Relaxed structures: amorphous SiO2/HfO2 with an oxide layer of 75% Th and 25% Zr

Each slab has the added oxide between SiO2 below and HfO2 above. Learned potentials melted, quenched and relaxed it. DFT then relaxed only its middle, for up to 12 steps.

A slab (Hf24O112Si24Th6Zr2), relaxed in r2SCAN:
168
Lattice="10.5 0 0 0 10.5 0 0 0 30" pbc="T T F"
O 7.008 1.477 5.474
O 7.602 4.289 5.507
O 7.91 9.407 5.559
O 3.692 1.853 5.674
O 8.846 6.849 5.732
O 3.615 4.779 5.775
O 2.352 7.379 5.85
O 5.194 10.15 5.878
O 0.074 8.82 6.082
Si 6.789 10.482 6.118
Si 7.038 2.917 6.244
O 2.514 9.981 6.176
Si 9.007 8.393 6.285
Si 3.836 0.393 6.428
Si 3.943 3.288 6.429
Si 7.943 5.652 6.379
Si 2.973 6.073 6.597
Si 1.629 8.667 6.571
O 6.534 6.389 6.692
O 5.534 3.272 6.785
O 1.665 5.462 7.348
O 8.116 2.613 7.41
O 4.109 6.675 7.603
O 2.869 3.189 7.658
O 8.678 5.124 7.743
O 6.96 10.434 7.739
O 8.649 8.45 7.883
O 3.984 0.674 8.034
O 0.127 3.354 7.962
Si 5.672 6.67 8.023
Si 1.584 4.051 8.126
O 1.655 8.47 8.197
Si 9.042 3.619 8.258
O 6.181 8.06 8.719
Si 7.398 9.168 8.659
O 5.913 5.393 8.991
O 10.458 9.915 9.544
Si 3.844 0.585 9.581
Si 1.416 9.232 9.594
O 1.845 4.278 9.723
O 8.687 3.257 9.789
O 2.427 10.434 9.916
O 7.899 9.661 10.094
O 5.069 10.131 10.078
O 3.994 2.026 10.277
Si 5.707 5.52 10.699
Si 9.355 10.007 10.712
O 1.559 8.215 10.859
O 0.403 6.02 10.968
Si 1.085 4.557 11.118
O 4.375 6.435 11.124
Si 9.175 2.651 11.221
O 5.515 3.951 11.207
O 9.306 1.007 11.293
O 0.142 3.288 11.428
Si 4.811 2.555 11.566
O 6.904 6.207 11.551
O 9.713 8.761 11.748
Si 5.34 10.13 11.657
Si 0.331 7.425 11.864
O 5.698 1.213 12.064
O 6.452 9.238 12.335
O 8.172 3.099 12.373
Zr 3.43 7.68 12.391
O 3.952 9.64 12.373
O 2.053 4.596 12.453
O 3.847 2.668 12.837
O 9.669 6.698 12.938
O 1.502 7.4 13.094
Th 7.612 7.53 13.286
Si 2.681 3.525 13.561
O 1.645 2.523 14.241
Hf 7.924 3.777 14.227
O 4.282 7.473 14.156
O 9.944 4.048 14.44
O 7.347 5.629 14.649
Th 5.801 0.472 14.675
O 6.462 2.462 14.65
O 3.376 4.465 14.679
O 7.462 9.488 14.699
Th 0.316 6.037 14.773
O 9.159 7.624 15.517
O 8.971 0.922 16.006
O 4.137 1.712 16.026
Th 0.3 2.342 16.042
Hf 3.845 7.432 16.127
O 4.088 9.625 16.087
O 8.249 3.603 16.245
O 1.882 7.182 16.198
Zr 4.188 3.849 16.48
O 4.872 5.795 16.54
Hf 8.485 9.422 16.462
O 1.8 0.695 16.748
Si 3.366 0.483 16.785
O 6.563 0.301 16.936
O 1.959 3.935 16.933
O 10.136 5.583 16.969
Th 7.648 5.756 17.114
O 6.778 8.175 17.06
O 10.484 9.16 17.307
Hf 7.753 2.115 17.54
O 5.942 3.465 17.465
Hf 0.486 7.232 17.808
O 9.772 2.489 18.1
O 4.126 7.924 18.224
Hf 5.62 9.334 18.178
O 3.986 0.308 18.317
O 8.673 0.101 18.497
Si 2.126 4.409 18.504
O 9.007 7.363 18.463
O 3.698 3.96 18.58
O 2.046 6.042 18.692
O 7.919 3.966 18.868
Hf 0.062 9.952 19.166
O 6.692 6.151 19.316
O 6.679 1.714 19.419
O 1.266 8.302 19.467
O 1.121 3.81 19.564
O 1.384 0.76 19.692
Hf 9.657 3.647 19.823
Th 5.645 3.929 19.801
O 6.699 9.135 19.845
Hf 3.144 7.35 19.995
Hf 3.203 0.549 20.226
Hf 8.054 7.256 20.186
Hf 7.771 0.353 20.29
O 9.276 5.648 20.642
O 4.193 5.779 20.631
O 3.91 9.171 20.623
O 9.29 9.218 20.646
O 9.226 1.917 20.703
O 4.246 2.145 20.686
O 2.777 0.391 22.317
O 8.026 0.374 22.317
O 2.777 3.885 22.311
O 8.027 3.875 22.311
O 2.776 7.394 22.314
O 8.026 7.378 22.315
O 0.056 0.385 22.513
O 5.306 0.383 22.51
O 0.056 3.882 22.513
O 5.306 3.882 22.507
O 0.054 7.387 22.514
O 5.306 7.386 22.509
Hf 4.19 2.133 22.796
Hf 9.442 2.132 22.798
Hf 4.194 5.634 22.792
Hf 9.444 5.631 22.798
Hf 4.189 9.135 22.799
Hf 9.44 9.134 22.801
Hf 1.526 0.387 23.904
Hf 6.775 0.378 23.901
Hf 1.531 3.885 23.899
Hf 6.779 3.877 23.897
Hf 1.528 7.388 23.901
Hf 6.777 7.378 23.9
O 0.381 2.137 24.329
O 2.824 2.14 24.273
O 5.63 2.131 24.324
O 8.071 2.126 24.27
O 0.386 5.637 24.324
O 2.827 5.638 24.265
O 5.633 5.631 24.321
O 8.076 5.622 24.27
O 0.379 9.139 24.33
O 2.822 9.139 24.274
O 5.629 9.13 24.327
O 8.071 9.123 24.275

A slab (Hf24O112Si24Th6Zr2), relaxed in r2SCAN:
168
Lattice="10.5 0 0 0 10.5 0 0 0 30" pbc="T T F"
O 0.666 5.363 5.404
O 9.705 2.914 5.486
O 4.953 0.424 5.845
O 2.442 7.147 5.774
O 10.183 0.298 5.913
O 7.594 1.298 5.924
O 0.193 8.203 6.01
O 2.316 9.972 6.011
Si 10.303 4.247 6.219
Si 0.956 6.766 6.227
Si 9.18 1.547 6.262
O 4.221 5.457 6.252
O 5.508 2.968 6.38
Si 6.073 1.426 6.527
O 6.653 5.391 6.517
O 4.506 8.368 6.472
Si 0.749 9.684 6.476
Si 3.874 9.891 6.547
O 9.153 5.271 6.678
Si 3.725 6.947 6.71
Si 5.353 4.503 6.897
O 0.578 3.699 7.541
Si 7.882 5.614 7.523
O 0.909 6.389 7.826
O 9.308 1.839 7.861
O 6.154 0.969 8.092
O 0.769 9.697 8.109
O 3.804 10.355 8.111
O 7.91 7.113 8.173
O 3.369 6.848 8.306
O 5.13 4.514 8.518
Si 10.492 2.656 8.636
O 7.689 4.542 8.744
O 1.204 1.643 9.014
Si 2.011 6.292 9.012
Si 4.909 0.551 9.061
Si 1.144 0.037 9.472
Si 6.349 4.731 9.645
Si 7.991 7.377 9.76
O 1.561 5.025 9.911
O 4.285 1.692 10.033
O 1.645 7.566 9.998
O 10.142 3.316 10.059
O 5.324 9.853 10.066
O 9.543 7.285 10.174
O 6.849 6.267 10.331
O 7.591 8.814 10.312
O 2.449 10.447 10.447
O 0.088 9.74 10.464
Si 0.318 8.14 10.739
Si 0.325 4.525 10.926
O 6.298 3.898 10.982
Si 3.307 1.087 11.224
Si 6.408 9.47 11.185
O 9.475 5.156 11.555
O 2.322 2.218 11.842
O 6.844 0.184 12.13
O 5.911 8.291 12.236
O 1.202 4.425 12.304
O 0.531 7.811 12.313
O 4.088 0.508 12.508
Th 7.525 4.996 12.545
O 3.638 7.07 12.749
Si 2.401 3.48 12.845
O 3.86 4.166 12.943
Si 5.028 7.557 13.4
Hf 1.867 7.228 13.611
Th 5.668 0.389 13.989
O 5.932 6.311 14.021
O 7.467 3.486 14.066
O 8.691 5.92 14.419
O 2.276 8.996 14.36
O 8.029 0.751 14.5
O 2.101 3.331 14.45
O 4.937 8.65 14.656
O 0.794 6.039 14.809
O 0.094 10.07 15.022
O 5.328 2.416 15.108
Th 4.219 4.402 15.122
Si 9.952 5.34 15.279
O 3.309 6.527 15.36
Si 1.674 10.067 15.397
Si 9.067 10.441 15.412
O 2.091 1.097 15.532
O 10.026 3.712 15.552
Th 7.451 2.613 16.01
O 8.5 9.025 15.956
Th 7.435 7.036 16.129
Zr 1.206 2.737 16.304
Hf 3.849 7.995 16.515
O 6.255 0.479 16.576
O 9.275 1.073 16.634
O 6.136 4.875 16.654
O 2.589 4.044 16.841
O 9.415 5.856 16.752
O 2.37 9.453 16.78
O 5.78 8.184 17.03
O 3.836 6.518 18.091
O 1.119 1.26 18.204
Hf 5.951 10.057 18.241
O 7.812 3.643 18.447
O 0.577 3.743 18.379
O 7.654 6.248 18.481
O 0.801 6.273 18.55
O 7.703 8.85 18.51
O 4.076 9.017 18.522
Th 9.445 10.258 18.574
O 4.285 3.922 18.726
Hf 6.078 4.875 18.714
Hf 2.458 5.081 18.677
Zr 9.534 5.189 18.743
O 0.831 9.064 18.756
O 4.444 0.954 18.892
Hf 2.522 10.324 18.905
O 7.291 0.893 19.127
Hf 0.784 2.448 19.982
Hf 4.195 7.623 20.048
Hf 4.104 2.481 20.102
Hf 7.91 2.461 20.13
O 5.814 6.345 20.133
Hf 0.768 7.603 20.12
Hf 7.634 7.631 20.094
O 9.632 1.307 20.175
O 2.545 6.465 20.338
O 9.454 6.512 20.259
O 2.413 1.263 20.391
O 2.413 3.794 20.426
O 6.051 3.444 20.47
O 9.513 3.816 20.506
O 5.944 8.938 20.499
O 2.544 9.032 20.569
O 9.399 8.97 20.558
O 0.725 2.584 22.209
O 4.228 2.582 22.204
O 7.727 2.586 22.204
O 0.734 7.835 22.191
O 4.228 7.833 22.202
O 7.727 7.836 22.195
O 0.733 5.11 22.393
O 4.231 5.109 22.394
O 7.731 5.113 22.392
O 0.731 10.365 22.388
O 4.232 10.361 22.401
O 7.729 10.363 22.395
Hf 2.481 3.994 22.688
Hf 5.981 3.996 22.683
Hf 9.48 3.998 22.689
Hf 2.48 9.247 22.68
Hf 5.981 9.248 22.685
Hf 9.48 9.25 22.674
Hf 0.73 1.329 23.789
Hf 4.231 1.333 23.79
Hf 7.731 1.334 23.788
Hf 0.733 6.587 23.777
Hf 4.232 6.58 23.785
Hf 7.732 6.585 23.78
O 9.482 7.881 24.145
O 2.477 0.184 24.208
O 5.983 0.184 24.216
O 9.483 0.186 24.205
O 2.48 2.626 24.164
O 5.978 2.627 24.159
O 9.474 2.63 24.166
O 2.483 5.436 24.209
O 5.982 5.434 24.208
O 9.482 5.441 24.207
O 2.475 7.879 24.155
O 5.984 7.876 24.157

A slab (Hf24O112Si24Th6Zr2), relaxed in r2SCAN:
168
Lattice="10.5 0 0 0 10.5 0 0 0 30" pbc="T T F"
O 9.567 7.525 5.401
O 6.724 8.22 5.379
O 1.742 6.793 5.857
O 4.538 7.1 5.9
Si 8.147 7.855 6.169
Si 5.357 8.448 6.318
Si 0.199 6.823 6.379
O 7.968 3.675 6.549
O 10.166 5.298 6.629
Si 3.17 6.574 6.629
O 4.016 9.436 6.66
O 6.979 1.038 6.842
O 5.403 3.307 6.829
O 3.407 5.007 6.88
O 7.877 6.436 7.013
O 8.493 9.266 6.951
Si 6.842 2.643 7.177
Si 8.683 5.002 7.235
O 6.141 8.973 7.675
Si 7.304 10.127 7.662
Si 4.506 4.257 7.796
O 0.11 7.643 7.781
O 3.148 7.397 8.033
Si 3.329 9.028 8.108
O 1.824 9.548 8.358
O 5.345 5.358 8.709
O 6.963 2.756 8.787
O 3.683 3.305 8.807
O 8.854 4.557 8.808
Si 0.592 8.653 8.945
O 7.638 0.006 9.189
O 9.391 1.949 9.435
O 4.172 9.455 9.424
O 10.077 9.801 9.428
Si 8.341 3.216 9.544
Si 9.044 0.415 9.89
Si 3.233 3.332 10.345
Si 4.943 5.743 10.266
O 0.936 7.719 10.27
O 1.58 3.319 10.491
O 4.49 7.242 10.591
O 3.795 4.77 10.867
Si 4.571 8.819 10.865
O 6.323 5.545 11.025
O 3.9 2.049 11.081
O 8.099 3.627 11.072
O 8.949 0.368 11.5
O 5.997 9.188 11.595
O 1.272 0.954 11.673
Si 1.051 2.565 11.834
Si 0.779 7.56 11.887
O 3.518 9.455 11.906
Si 7.173 4.606 11.968
Zr 3.093 0.792 12.39
O 0.068 8.922 12.377
O 10.299 6.383 12.45
O 10.143 2.808 12.551
O 2.222 7.281 12.596
Si 9.459 10.002 12.758
O 6.463 0.962 12.863
O 2.244 2.95 12.894
O 6.298 3.607 12.871
O 7.905 5.663 12.925
Si 6.452 9.83 13.025
O 8.024 9.301 13.29
Si 9.317 5.895 13.649
Si 6.651 2.32 13.769
Si 2.776 6.674 13.997
O 9.905 0.218 14.128
O 4.038 5.64 14.079
Si 9.754 2.889 14.152
O 8.193 2.354 14.347
O 2.866 0.782 14.435
O 9.671 4.497 14.368
O 5.701 9.511 14.413
O 1.53 5.744 14.579
O 5.473 2.304 14.881
Th 2.795 3.71 14.873
O 9.073 6.905 14.94
O 0.477 2.368 15.106
O 3.109 7.71 15.219
O 0.566 8.817 15.421
Zr 1.102 0.212 15.628
Th 8.494 9.394 15.817
Th 4.599 0.616 16.095
O 6.603 5.205 16.362
Th 4.946 6.706 16.383
Th 1.013 6.906 16.569
O 3.244 2.551 16.658
O 3.072 5.389 16.719
Hf 8.259 6.152 16.763
O 6.974 7.822 16.913
O 2.713 10.098 16.87
O 6.683 10.41 16.869
O 10.037 0.095 16.978
O 9.966 5.097 17.037
O 9.457 7.944 17.468
O 4.629 8.182 18.354
O 1.426 8.198 18.546
O 4.724 0.243 18.634
Th 3.09 4.029 18.576
O 5.051 5.555 18.647
O 5.103 2.867 18.689
O 1.059 2.953 18.66
O 8.277 2.977 18.704
Hf 6.398 9.514 18.707
O 1.228 5.602 18.757
O 8.143 5.604 18.776
Hf 10.188 9.532 18.843
O 8.289 10.279 18.942
O 1.329 0.224 18.955
Hf 10.02 4.192 18.954
Hf 3.016 9.524 18.963
Hf 6.612 4.078 19.185
O 6.67 7.907 20.018
Hf 4.795 6.816 20.205
O 9.983 7.956 20.239
Hf 4.831 1.54 20.294
Hf 8.316 1.482 20.256
Hf 1.215 1.662 20.319
Hf 1.367 6.859 20.267
O 3.054 2.608 20.393
Hf 8.335 6.815 20.373
O 3.101 7.988 20.414
O 6.441 0.123 20.607
O 9.957 2.703 20.553
O 3.183 0.115 20.731
O 10.046 0.175 20.714
O 6.624 2.68 20.663
O 10.009 5.407 20.693
O 3.119 5.484 20.653
O 6.541 5.423 20.776
O 1.304 1.296 22.383
O 4.816 1.297 22.38
O 8.309 1.303 22.38
O 1.313 6.546 22.375
O 4.808 6.548 22.377
O 8.308 6.551 22.375
O 1.31 4.016 22.571
O 4.809 4.019 22.567
O 8.309 4.024 22.575
O 1.307 9.269 22.572
O 4.808 9.27 22.577
O 8.308 9.274 22.571
Hf 3.059 5.135 22.858
Hf 6.558 5.137 22.858
Hf 10.06 5.135 22.858
Hf 3.058 10.383 22.863
Hf 6.558 10.389 22.865
Hf 10.058 10.389 22.864
Hf 1.308 2.55 23.966
Hf 4.81 2.551 23.962
Hf 8.309 2.55 23.966
Hf 1.307 7.796 23.961
Hf 4.808 7.798 23.964
Hf 8.307 7.801 23.959
O 3.061 1.254 24.332
O 6.563 1.256 24.34
O 10.056 1.255 24.341
O 3.059 6.502 24.333
O 6.557 6.505 24.332
O 10.061 6.504 24.329
O 3.059 3.696 24.388
O 6.556 3.699 24.387
O 10.06 3.698 24.389
O 3.055 8.944 24.391
O 6.559 8.947 24.39
O 10.056 8.946 24.388

A slab (Hf24O112Si24Th6Zr2), relaxed in r2SCAN:
168
Lattice="10.5 0 0 0 10.5 0 0 0 30" pbc="T T F"
O 8.241 4.316 5.361
O 5.349 4.508 5.494
O 0.232 5.026 5.48
O 10.277 2.437 5.883
O 2.716 5.594 5.894
O 0.695 7.567 5.951
Si 9.689 3.949 6.067
O 0.072 10.287 6.129
Si 6.854 4.629 6.176
O 8.18 1.117 6.323
Si 1.188 6.043 6.298
O 2.595 9.152 6.31
Si 3.985 4.705 6.419
O 5.634 1.477 6.543
Si 0.996 9.025 6.617
Si 9.772 1.103 6.681
O 3.477 3.138 6.658
O 6.851 6.189 6.686
O 5.046 8.304 7.122
Si 7.044 1.832 7.238
O 6.988 3.467 7.327
Si 4.295 1.884 7.355
Si 3.743 9.258 7.459
Si 5.669 6.847 7.625
O 3.729 0.395 7.672
O 9.613 4.097 7.694
O 4.532 5.652 7.67
O 0.929 5.877 7.909
O 0.747 9.041 8.228
O 9.845 1.242 8.332
O 7.288 1.22 8.734
O 4.702 2.615 8.74
Si 10.188 5.199 8.732
O 3.22 8.6 8.852
O 8.946 6.193 9.017
O 6.398 7.083 9.05
Si 8.719 1.134 9.486
Si 1.761 8.884 9.475
Si 7.703 6.66 9.932
O 0.306 4.493 10.001
Si 4.251 2.874 10.313
O 8.953 2.426 10.4
O 2.709 3.455 10.527
O 8.754 10.349 10.456
O 1.418 7.795 10.647
O 1.624 10.142 10.553
O 8.229 7.887 10.82
O 7.342 5.48 10.941
O 5.413 3.813 10.953
O 4.268 1.505 11.186
Si 1.333 4.094 11.161
Si 8.736 9.194 11.579
Si 1.307 9.037 11.752
Si 6.599 4.418 11.888
Si 9.222 2.65 11.962
O 1.641 5.408 11.999
O 0.302 3.171 12.131
O 10.228 9.034 12.252
O 7.847 3.455 12.429
Si 4.353 1.37 12.803
O 9.223 1.369 12.927
O 7.784 9.393 12.88
O 3.732 6.403 13.135
O 2.123 9.119 13.106
O 6.022 5.12 13.211
O 4.998 10.454 13.274
O 5.372 2.469 13.464
Si 2.33 5.614 13.453
O 2.965 1.48 13.653
O 5.999 7.639 13.758
Si 5.134 6.291 13.92
O 2.602 4.123 14.028
Si 7.303 8.47 14.173
Th 7.293 1.391 14.434
O 1.403 6.521 14.402
Th 0.617 1.786 14.665
O 8.458 7.468 14.737
Th 0.571 8.538 14.886
Zr 3.716 10.051 14.86
O 9.075 2.699 15.173
O 7.013 9.643 15.269
O 4.821 5.727 15.419
O 1.782 10.446 15.42
O 9.648 10.457 15.357
Th 4.179 3.402 15.487
O 4.018 8.271 15.595
O 4.65 1.003 15.935
O 6.46 3.064 15.855
O 9.792 4.9 16.491
O 1.224 2.594 16.63
O 2.674 4.901 16.622
Hf 8.563 6.533 16.691
O 7.747 1.175 16.835
O 1.817 8.1 16.803
O 9.856 8.183 16.774
Hf 8.278 3.355 16.918
Zr 3.403 6.792 16.876
Hf 8.409 9.764 16.952
O 7.277 5.134 17.348
O 7.325 8.012 17.415
Hf 1.004 4.537 17.71
Th 5.595 1.222 18.055
O 4.607 3.378 18.096
O 4.957 6.569 18.326
O 9.739 3.102 18.448
O 4.644 9.643 18.409
O 1.76 6.3 18.507
O 9.596 6.513 18.523
Hf 0.675 7.993 18.469
O 9.821 9.952 18.51
O 3.266 1.249 18.616
Th 0.995 1.248 18.757
O 7.137 2.903 18.857
Hf 5.816 4.736 18.93
O 7.218 10.151 18.915
Hf 5.916 8.286 19.034
O 1.786 3.472 19.226
O 1.83 9.427 19.309
Hf 3.433 2.822 20.192
Hf 8.693 3.205 20.211
O 7.416 5 20.195
Hf 8.722 9.794 20.244
Hf 3.484 10.118 20.19
Hf 8.786 6.444 20.329
O 7.503 8.04 20.311
O 9.547 1.26 20.533
O 4.856 1.259 20.587
O 4.725 4.429 20.576
O 10.062 8.225 20.587
O 2.095 1.25 20.73
O 9.932 4.719 20.704
O 4.754 8.497 20.673
O 3.554 2.993 22.335
O 8.804 2.987 22.336
O 3.553 6.488 22.335
O 8.803 6.49 22.335
O 3.552 9.987 22.334
O 8.802 9.989 22.336
O 0.834 2.988 22.531
O 6.082 2.988 22.533
O 0.832 6.484 22.532
O 6.082 6.49 22.53
O 0.83 9.987 22.532
O 6.083 9.989 22.532
Hf 4.97 1.238 22.816
Hf 10.219 1.238 22.818
Hf 4.968 4.739 22.818
Hf 10.218 4.735 22.819
Hf 4.968 8.239 22.817
Hf 10.217 8.235 22.817
Hf 2.306 2.987 23.922
Hf 7.556 2.988 23.922
Hf 2.306 6.485 23.922
Hf 7.554 6.488 23.921
Hf 2.305 9.986 23.919
Hf 7.556 9.988 23.923
O 1.161 1.238 24.345
O 3.602 1.239 24.287
O 6.41 1.238 24.347
O 8.853 1.241 24.293
O 1.159 4.736 24.348
O 3.602 4.741 24.294
O 6.409 4.739 24.346
O 8.85 4.739 24.29
O 1.161 8.236 24.342
O 3.603 8.238 24.292
O 6.411 8.24 24.345
O 8.854 8.238 24.294

A slab (Hf24O112Si24Th6Zr2), relaxed in r2SCAN:
168
Lattice="10.5 0 0 0 10.5 0 0 0 30" pbc="T T F"
O 6.974 1.133 5.416
O 1.548 0.157 5.64
O 4.211 0.313 5.597
O 9.504 0.503 5.606
O 8.792 3.213 5.606
Si 8.408 1.641 6.005
O 10.424 8.464 6.134
Si 5.689 0.572 6.267
Si 2.854 0.858 6.313
O 9.564 5.928 6.254
Si 0.152 10.073 6.3
O 3.076 2.492 6.388
O 7.142 5.053 6.533
Si 8.686 4.574 6.551
O 6.045 9.573 6.761
Si 9.586 7.378 7.031
O 4.683 4.481 7.15
O 8.088 7.968 7.131
O 5.433 1.809 7.303
Si 4.251 2.934 7.449
O 8.391 1.663 7.64
Si 5.97 5.375 7.597
O 5.741 6.997 7.676
Si 6.633 8.383 7.674
O 2.651 0.529 7.923
O 0.215 10.229 7.935
O 0.504 2.255 7.978
O 9.149 4.119 8.045
Si 9.465 2.589 8.442
Si 1.196 0.878 8.557
O 10.138 7.206 8.565
O 3.826 2.789 8.989
O 6.43 4.784 9.032
O 6.766 9.087 9.116
Si 0.222 6.853 10.023
O 9.692 2.565 10.084
O 1.802 6.48 10.107
O 1.142 0.853 10.178
Si 5.632 5.119 10.431
O 4.457 6.247 10.385
Si 3.54 2.881 10.576
O 9.691 5.717 10.608
Si 6.819 9.474 10.662
O 1.924 3.183 10.842
O 6.122 0.415 10.874
Si 0.567 2.207 10.954
O 4.822 3.838 11.006
O 0.099 8.177 10.975
O 8.385 9.624 11.076
Si 3.048 6.646 11.177
O 3.83 1.516 11.376
O 6.933 5.346 11.406
O 6.109 8.344 11.554
Si 8.541 5.743 11.759
O 3.204 8.11 11.838
Si 9.314 8.595 11.886
Si 5.138 0.86 12.081
O 8.463 7.27 12.271
O 2.745 5.651 12.43
O 0.134 1.889 12.47
O 4.575 10.107 12.925
O 8.782 4.737 12.951
O 5.949 1.745 13.162
O 9.913 9.186 13.232
Th 2.037 9.443 13.302
O 4.026 3.668 13.425
Zr 5.388 8.268 13.387
Th 6.847 3.85 13.648
O 5.053 6.187 13.583
Si 3.708 5.244 13.686
O 2.563 0.893 14.088
Si 10.044 1.957 14.06
O 8.458 2.312 14.126
O 6.968 9.313 14.227
O 1.405 7.532 14.262
O 10.268 0.517 14.777
Zr 2.784 2.661 14.791
O 0.572 3.051 14.772
O 3.796 8.697 14.804
Hf 8.93 9.419 15.09
O 3.144 5.067 15.223
Th 6.024 0.71 15.478
O 6.498 4.5 15.643
O 4.566 2.429 15.725
Si 0.872 7.14 15.705
O 0.096 5.736 16.007
O 10.201 8.232 16.117
O 7.67 7.759 16.236
O 8.148 0.228 16.34
O 2.178 2.79 16.8
Hf 0.432 3.839 16.796
Hf 3.514 8.719 16.832
O 9.099 3.328 16.935
O 2.026 7.282 16.86
O 5.508 9.399 16.918
Th 4.765 4.555 16.974
O 5.198 6.923 16.983
O 2.691 10.477 17.149
Si 6.367 8.025 17.166
O 6.309 1.508 17.478
Th 9.089 6.673 17.867
Th 8.561 1.649 18.274
Hf 2.338 1.439 18.52
O 0.444 5.122 18.526
O 3.363 5.384 18.573
O 7.108 8.082 18.63
O 0.434 2.454 18.663
O 3.841 2.931 18.783
O 6.75 3.498 18.801
O 3.419 8.165 18.82
O 0.198 7.82 18.9
Hf 1.947 6.704 19.112
Hf 5.516 1.817 19.297
O 9.235 10.242 19.33
O 4.059 0.469 19.436
O 8.433 5.683 19.66
O 1.64 0.008 19.878
O 6.947 0.629 19.992
Hf 0.348 3.893 20.288
Hf 7.253 9.22 20.345
Hf 0.117 9.255 20.33
Hf 3.679 4.337 20.395
O 5.344 5.453 20.438
Hf 3.525 9.342 20.41
Hf 7.077 4.518 20.461
O 8.973 3.113 20.725
O 1.869 5.391 20.656
O 1.977 2.834 20.81
O 1.906 8.078 20.871
O 5.39 8.582 20.854
O 5.36 2.932 20.965
O 8.888 8.227 20.953
O 0.159 4.125 22.529
O 3.651 4.125 22.526
O 7.162 4.123 22.528
O 0.157 9.374 22.522
O 3.655 9.373 22.521
O 7.163 9.373 22.523
O 0.155 1.597 22.723
O 3.653 1.596 22.72
O 7.159 1.595 22.718
O 0.154 6.844 22.721
O 3.657 6.845 22.721
O 7.155 6.843 22.717
Hf 1.904 2.712 23.012
Hf 5.406 2.71 23.005
Hf 8.907 2.714 23.01
Hf 1.905 7.959 23.003
Hf 5.407 7.96 23.006
Hf 8.906 7.961 23.003
Hf 0.155 0.121 24.109
Hf 3.654 0.121 24.107
Hf 7.158 0.124 24.108
Hf 0.155 5.374 24.114
Hf 3.654 5.373 24.112
Hf 7.155 5.376 24.111
O 1.904 1.267 24.538
O 5.406 1.269 24.53
O 8.905 1.271 24.537
O 1.907 4.078 24.488
O 5.402 4.079 24.476
O 8.91 4.079 24.487
O 1.904 6.521 24.535
O 5.407 6.521 24.538
O 8.902 6.522 24.535
O 1.908 9.324 24.477
O 5.407 9.328 24.476
O 8.909 9.328 24.479
